Relaxed structures: Pm-3m CoAl(110) on P63/mmc La(0001)

10 cells of CoAl(110) on 9 of La(0001), with [1-1-1] along [5-4-10]; the film is strained by +2.4% and −4.6% in the plane and +1.0% along its normal. The learned potential PET-MAD placed the film on the substrate, for up to three pairs of terminations. DFT then relaxed up to 6 Å on each side of the interface, with the rest of the substrate held and the rest of the film rigid, and the same atoms of each slab alone.

The interface (60 Al, 60 Co and 36 La atoms), relaxed in r2SCAN+rVV10:
156
Lattice="-1.8751 9.7435 0 -11.2508 0 0 0 0 34.56" pbc="T T F"
La -11.247 2.159 6.662
La -7.496 2.159 6.662
La -3.746 2.159 6.662
La -9.372 5.407 6.662
La -5.621 5.407 6.662
La -1.871 5.407 6.662
La -11.247 8.655 6.662
La -7.496 8.655 6.662
La -3.746 8.655 6.662
La -9.364 3.236 9.431
La -5.613 3.236 9.431
La -1.863 3.236 9.431
La -11.239 6.484 9.431
La -7.489 6.484 9.431
La -3.738 6.484 9.431
La -13.114 9.732 9.431
La -9.364 9.732 9.431
La -5.613 9.732 9.431
La -11.191 8.533 12.273
La -11.183 2.017 12.372
La -1.662 5.229 12.409
La -9.262 5.409 12.383
La -7.382 2.148 12.548
La -3.559 8.511 12.547
La -3.528 2.077 12.554
La -5.392 5.316 12.57
La -7.343 8.634 12.568
La -9.206 1.094 15.159
La -10.769 4.137 15.325
La -9.327 7.953 15.272
La -1.548 0.831 15.428
La -5.561 1.467 15.45
La -7.403 4.751 15.366
La -1.44 7.328 15.378
La -3.396 4.314 15.478
La -5.546 7.725 15.505
Co -6.729 0.751 17.942
Co -11.432 1.812 17.937
Co -9.573 3.722 17.926
Co -7.663 5.661 17.941
Al -10.015 6.15 17.918
Co -10.457 8.592 17.933
Al -4.356 0.288 18.04
Al -2.536 2.28 18.023
Co -4.856 2.747 17.955
Al -7.215 3.177 18.011
Co -2.993 4.73 18.005
Al -5.345 5.175 17.966
Co -12.363 6.646 17.956
Al -3.442 7.143 17.976
Al -8.1 8.094 18.045
Al -12.803 9.133 17.961
Co -3.922 9.553 17.966
Al -9.076 1.298 18.102
Al -11.934 4.222 18.074
Co -5.782 7.602 18.051
Al -1.101 0.806 19.959
Co -3.449 1.289 20.048
Al -5.797 1.764 19.965
Al -10.486 2.757 19.977
Al -3.934 3.728 19.984
Co -6.275 4.206 20.028
Al -8.615 4.692 19.952
Co -10.942 5.188 20.038
Al -2.041 5.689 20.002
Co -4.39 6.159 20.025
Al -6.743 6.626 20.001
Co -9.086 7.129 20.032
Al -11.413 7.625 19.952
Co -2.498 8.112 20.023
Al -4.842 8.593 20.007
Al -9.545 9.557 19.982
Co -10.019 0.314 20.054
Co -8.135 2.256 20.067
Co -1.587 3.237 20.055
Co -7.196 9.078 20.054
Al -4.389 0.312 22.031
Co -6.732 0.8 22.018
Al -9.078 1.286 22.034
Co -11.423 1.775 22.016
Al -2.514 2.263 22.033
Co -4.86 2.747 22.014
Al -7.199 3.239 22.029
Co -9.543 3.723 22.017
Al -11.886 4.213 22.026
Co -2.983 4.696 22.019
Al -5.327 5.186 22.019
Co -7.676 5.667 22.017
Al -10.014 6.16 22.023
Co -12.352 6.65 22.017
Al -3.45 7.133 22.017
Co -5.796 7.62 22.022
Al -8.144 8.105 22.025
Co -10.487 8.594 22.017
Al -12.829 9.079 22.026
Co -3.916 9.574 22.017
Co -10.015 0.314 24.025
Al -1.108 0.801 24.039
Co -3.452 1.288 24.025
Al -5.796 1.775 24.039
Co -8.139 2.262 24.025
Al -10.483 2.75 24.039
Co -1.577 3.237 24.025
Al -3.92 3.724 24.039
Co -6.264 4.211 24.025
Al -8.608 4.698 24.039
Co -10.952 5.186 24.025
Al -2.045 5.673 24.039
Co -4.389 6.16 24.025
Al -6.733 6.647 24.039
Co -9.077 7.134 24.025
Al -11.421 7.621 24.039
Co -2.514 8.108 24.025
Al -4.858 8.596 24.039
Co -7.202 9.083 24.025
Al -9.546 9.57 24.039
Al -4.389 0.314 26.041
Co -6.733 0.801 26.005
Al -9.076 1.288 26.041
Co -11.421 1.775 26.005
Al -2.514 2.263 26.041
Co -4.857 2.75 26.005
Al -7.201 3.237 26.041
Co -9.545 3.724 26.005
Al -11.889 4.211 26.041
Co -2.982 4.698 26.005
Al -5.326 5.186 26.041
Co -7.67 5.673 26.005
Al -10.014 6.16 26.041
Co -12.358 6.647 26.005
Al -3.451 7.134 26.041
Co -5.795 7.621 26.005
Al -8.139 8.109 26.041
Co -10.483 8.596 26.005
Al -12.827 9.083 26.041
Co -3.92 9.57 26.005
Co -10.011 0.312 27.953
Co -3.448 1.286 27.953
Co -8.136 2.261 27.953
Co -1.573 3.235 27.953
Co -6.261 4.209 27.953
Co -10.949 5.184 27.953
Co -4.386 6.158 27.953
Co -9.074 7.132 27.953
Co -2.511 8.107 27.953
Co -7.198 9.081 27.953
Al -1.105 0.802 28.127
Al -5.793 1.776 28.127
Al -10.48 2.751 28.127
Al -3.918 3.725 28.127
Al -8.605 4.699 28.127
Al -2.042 5.674 28.127
Al -6.73 6.648 28.127
Al -11.418 7.623 28.127
Al -4.855 8.597 28.127
Al -9.543 9.571 28.127

The strained slab of Pm-3m CoAl(110) alone (60 Al and 60 Co atoms), relaxed in r2SCAN+rVV10:
120
Lattice="-1.8751 9.7435 0 -11.2508 0 0 0 0 24" pbc="T T F"
Al -11.16 0.064 6.856
Al -4.597 1.038 6.856
Al -9.285 2.012 6.856
Al -2.722 2.987 6.856
Al -7.41 3.961 6.856
Al -12.098 4.935 6.856
Al -5.535 5.91 6.856
Al -10.223 6.884 6.856
Al -3.659 7.858 6.856
Al -8.347 8.833 6.856
Co -2.253 0.55 7.058
Co -6.941 1.525 7.058
Co -11.629 2.499 7.058
Co -5.066 3.473 7.058
Co -9.754 4.448 7.058
Co -3.191 5.422 7.058
Co -7.879 6.396 7.058
Co -12.566 7.371 7.058
Co -6.003 8.345 7.058
Co -10.691 9.319 7.058
Co -5.535 0.063 8.995
Al -7.879 0.551 8.973
Co -10.223 1.038 8.995
Al -1.316 1.525 8.973
Co -3.66 2.012 8.995
Al -6.004 2.499 8.973
Co -8.348 2.986 8.995
Al -10.692 3.474 8.973
Co -1.785 3.961 8.995
Al -4.129 4.448 8.973
Co -6.473 4.935 8.995
Al -8.817 5.422 8.973
Co -11.161 5.909 8.995
Al -2.254 6.397 8.973
Co -4.598 6.884 8.995
Al -6.942 7.371 8.973
Co -9.286 7.858 8.995
Al -11.63 8.345 8.973
Co -2.723 8.832 8.995
Al -5.066 9.32 8.973
Al -11.161 0.063 10.981
Co -2.254 0.551 10.997
Al -4.598 1.038 10.981
Co -6.942 1.525 10.997
Al -9.286 2.012 10.981
Co -11.63 2.499 10.997
Al -2.723 2.986 10.981
Co -5.067 3.474 10.997
Al -7.411 3.961 10.981
Co -9.755 4.448 10.997
Al -12.099 4.935 10.981
Co -3.192 5.422 10.997
Al -5.535 5.91 10.981
Co -7.88 6.397 10.997
Al -10.223 6.884 10.981
Co -12.567 7.371 10.997
Al -3.66 7.858 10.981
Co -6.004 8.345 10.997
Al -8.348 8.832 10.981
Co -10.692 9.32 10.997
Co -5.536 0.063 12.993
Al -7.88 0.55 13.006
Co -10.224 1.038 12.993
Al -1.317 1.525 13.006
Co -3.661 2.012 12.993
Al -6.005 2.499 13.006
Co -8.349 2.986 12.993
Al -10.693 3.474 13.006
Co -1.786 3.961 12.993
Al -4.13 4.448 13.006
Co -6.473 4.935 12.993
Al -8.818 5.422 13.006
Co -11.161 5.909 12.993
Al -2.255 6.397 13.006
Co -4.598 6.884 12.993
Al -6.942 7.371 13.006
Co -9.286 7.858 12.993
Al -11.63 8.345 13.006
Co -2.723 8.832 12.993
Al -5.067 9.32 13.006
Al -11.161 0.064 15.008
Co -2.254 0.55 14.972
Al -4.598 1.038 15.008
Co -6.942 1.525 14.972
Al -9.286 2.012 15.008
Co -11.63 2.499 14.972
Al -2.723 2.986 15.008
Co -5.067 3.473 14.972
Al -7.41 3.961 15.008
Co -9.754 4.448 14.972
Al -12.098 4.935 15.008
Co -3.191 5.422 14.972
Al -5.535 5.91 15.008
Co -7.879 6.396 14.972
Al -10.223 6.884 15.008
Co -12.567 7.371 14.972
Al -3.66 7.858 15.008
Co -6.004 8.345 14.972
Al -8.348 8.833 15.008
Co -10.692 9.319 14.972
Co -5.532 0.061 16.921
Co -10.22 1.036 16.921
Co -3.657 2.01 16.921
Co -8.345 2.985 16.921
Co -1.782 3.959 16.921
Co -6.47 4.933 16.921
Co -11.158 5.908 16.921
Co -4.595 6.882 16.921
Co -9.283 7.856 16.921
Co -2.72 8.831 16.921
Al -7.877 0.552 17.094
Al -1.314 1.526 17.094
Al -6.002 2.5 17.094
Al -10.69 3.475 17.094
Al -4.127 4.449 17.094
Al -8.814 5.423 17.094
Al -2.251 6.398 17.094
Al -6.939 7.372 17.094
Al -11.627 8.347 17.094
Al -5.064 9.321 17.094
